Relaxed structures: Pm-3m KMgH3(110) on I-42d CuGaSe2(110)

2 cells of KMgH3(110) on 1 of CuGaSe2(110), with [1-1-1] along [1-11]; the film is strained by −0.4% and −1.8% in the plane and +0.3% along its normal. The learned potential PET-MAD placed the film on the substrate, for up to three pairs of terminations. DFT then relaxed up to 6 Å on each side of the interface, with the rest of the substrate held and the rest of the film rigid, and the same atoms of each slab alone.

The interface (12 Cu, 12 Ga, 42 H, 14 K, 14 Mg and 24 Se atoms), relaxed in r2SCAN+rVV10:
118
Lattice="6.7912 0 0 -2.1829 6.4309 0 0 0 56" pbc="T T F"
Se 3.39 2.473 6.539
Se -1.146 5.7 6.88
Ga 3.076 0.388 7.459
Cu 5.298 3.41 7.484
Cu 2.5 3.028 8.68
Ga 6.724 0.004 8.878
Se 0.098 2.423 8.893
Se 2.306 5.522 8.889
Se 3.437 2.401 10.824
Ga -1.067 3.226 10.848
Cu 1.205 6.423 10.834
Se -1.071 5.647 10.868
Cu 0 0 12.827
Se 0.021 2.399 12.842
Ga 2.304 3.215 12.827
Se 2.343 5.639 12.812
Ga 3.396 0 14.805
Se 3.435 2.424 14.82
Cu -1.091 3.215 14.805
Se -1.07 5.615 14.79
Ga 0 0 16.783
Se 0.039 2.424 16.768
Cu 2.304 3.215 16.783
Se 2.326 5.615 16.798
Se 3.417 2.399 18.745
Cu 3.396 0 18.761
Ga -1.091 3.215 18.761
Se -1.052 5.639 18.776
Cu 0 0 20.739
Ga 2.304 3.215 20.739
Se 2.343 5.639 20.723
Se 0.021 2.399 20.754
Ga 3.396 0 22.717
Se 3.435 2.424 22.732
Cu -1.091 3.215 22.717
Se -1.07 5.615 22.701
Se 0.054 2.418 24.652
Cu 2.314 3.22 24.694
Se 2.325 5.612 24.707
Ga -2.18 6.421 24.707
Se 3.448 2.346 26.618
Ga -1.078 3.216 26.628
Se -1.062 5.636 26.716
Cu 1.226 6.365 26.698
Ga 2.301 3.328 28.47
Se 0.049 2.394 28.594
Se 2.285 5.669 28.71
Cu 4.6 6.361 28.754
H 2.965 2.763 29.916
H -1.333 5.952 30.046
K 5.362 3.591 31.149
K 3.013 0.398 31.218
Mg 6.537 0.275 31.402
H 0.867 2.006 31.515
Mg 2.039 3.58 31.489
H 3.202 5.095 31.614
H 5.306 1.184 32.572
H 0.81 4.435 32.645
H 3.134 2.722 32.778
H -1.355 6.005 32.822
Mg 4.267 1.94 34.124
H 5.424 3.54 34.132
Mg -0.231 5.168 34.141
H 3.13 0.33 34.152
K 0.865 1.944 34.167
K 3.181 5.16 34.192
H 5.408 1.128 35.521
H 0.911 4.344 35.532
H 3.156 2.741 35.561
H -1.332 5.952 35.577
K 3.12 0.331 36.966
Mg 6.516 0.331 36.966
H 0.876 1.939 36.966
Mg 2.029 3.547 36.966
K 5.424 3.547 36.966
H 3.181 5.154 36.966
H 5.394 1.135 38.374
H 3.15 2.743 38.374
H 0.907 4.35 38.374
H -1.337 5.958 38.374
H 3.12 0.331 39.783
K 0.876 1.939 39.783
Mg 4.272 1.939 39.783
H 5.424 3.547 39.783
Mg -0.215 5.154 39.783
K 3.181 5.154 39.783
H 5.394 1.135 41.191
H 3.15 2.743 41.191
H 0.907 4.35 41.191
H -1.337 5.958 41.191
K 3.12 0.331 42.6
Mg 6.516 0.331 42.6
H 0.876 1.939 42.6
Mg 2.029 3.547 42.6
K 5.424 3.547 42.6
H 3.181 5.154 42.6
H 5.394 1.135 44.008
H 3.15 2.743 44.008
H 0.907 4.35 44.008
H -1.337 5.958 44.008
H 3.12 0.327 45.408
K 0.854 1.948 45.389
Mg 4.264 1.94 45.43
H 5.425 3.543 45.408
Mg -0.223 5.156 45.43
K 3.158 5.163 45.389
H 3.104 2.772 46.695
H -1.383 5.988 46.695
H 5.313 1.187 46.925
H 0.826 4.403 46.925
Mg 6.587 0.271 48.106
H 0.731 2.034 48.118
Mg 2.1 3.486 48.106
H 3.036 5.249 48.118
K 3.038 0.381 48.456
K 5.343 3.596 48.456
H 3.062 2.797 49.478
H -1.425 6.012 49.478

The strained slab of Pm-3m KMgH3(110) alone (42 H, 14 K and 14 Mg atoms), relaxed in r2SCAN+rVV10:
70
Lattice="6.7912 0 0 -2.1829 6.4309 0 0 0 33.6" pbc="T T F"
H 3.082 2.784 7.113
H -1.403 5.999 7.114
K 3.044 0.38 8.114
K 5.346 3.596 8.114
H 0.741 2.03 8.435
H 3.046 5.245 8.435
Mg 6.598 0.267 8.477
Mg 2.109 3.482 8.476
H 5.31 1.189 9.622
H 0.823 4.405 9.622
H 3.103 2.772 9.891
H -1.385 5.988 9.892
H 3.122 0.325 11.159
K 0.86 1.947 11.197
Mg 4.268 1.938 11.151
H 5.426 3.541 11.159
Mg -0.22 5.153 11.151
K 3.162 5.162 11.195
H 5.408 1.122 12.543
H 0.921 4.337 12.543
H 3.165 2.729 12.594
H -1.322 5.944 12.594
K 3.129 0.323 13.976
Mg 6.525 0.323 13.976
H 0.885 1.93 13.976
Mg 2.038 3.538 13.976
K 5.433 3.538 13.976
H 3.19 5.146 13.976
H 5.403 1.126 15.385
H 3.159 2.734 15.385
H 0.916 4.342 15.385
H -1.328 5.95 15.385
H 3.129 0.323 16.794
K 0.885 1.93 16.794
Mg 4.281 1.93 16.794
H 5.433 3.538 16.794
Mg -0.206 5.146 16.794
K 3.19 5.146 16.794
H 5.403 1.126 18.202
H 3.159 2.734 18.202
H 0.916 4.342 18.202
H -1.328 5.95 18.202
K 3.129 0.323 19.611
Mg 6.525 0.323 19.611
H 0.885 1.93 19.611
Mg 2.038 3.538 19.611
K 5.433 3.538 19.611
H 3.19 5.146 19.611
H 5.403 1.126 21.019
H 3.159 2.734 21.019
H 0.916 4.342 21.019
H -1.328 5.95 21.019
H 3.129 0.319 22.419
K 0.863 1.939 22.399
Mg 4.273 1.932 22.441
H 5.434 3.534 22.419
Mg -0.214 5.147 22.441
K 3.167 5.155 22.399
H 3.113 2.764 23.706
H -1.375 5.979 23.706
H 5.322 1.179 23.936
H 0.835 4.394 23.936
Mg 6.596 0.262 25.117
H 0.74 2.025 25.128
Mg 2.108 3.478 25.117
H 3.045 5.241 25.128
K 3.047 0.373 25.467
K 5.352 3.588 25.467
H 3.071 2.788 26.489
H -1.416 6.004 26.489
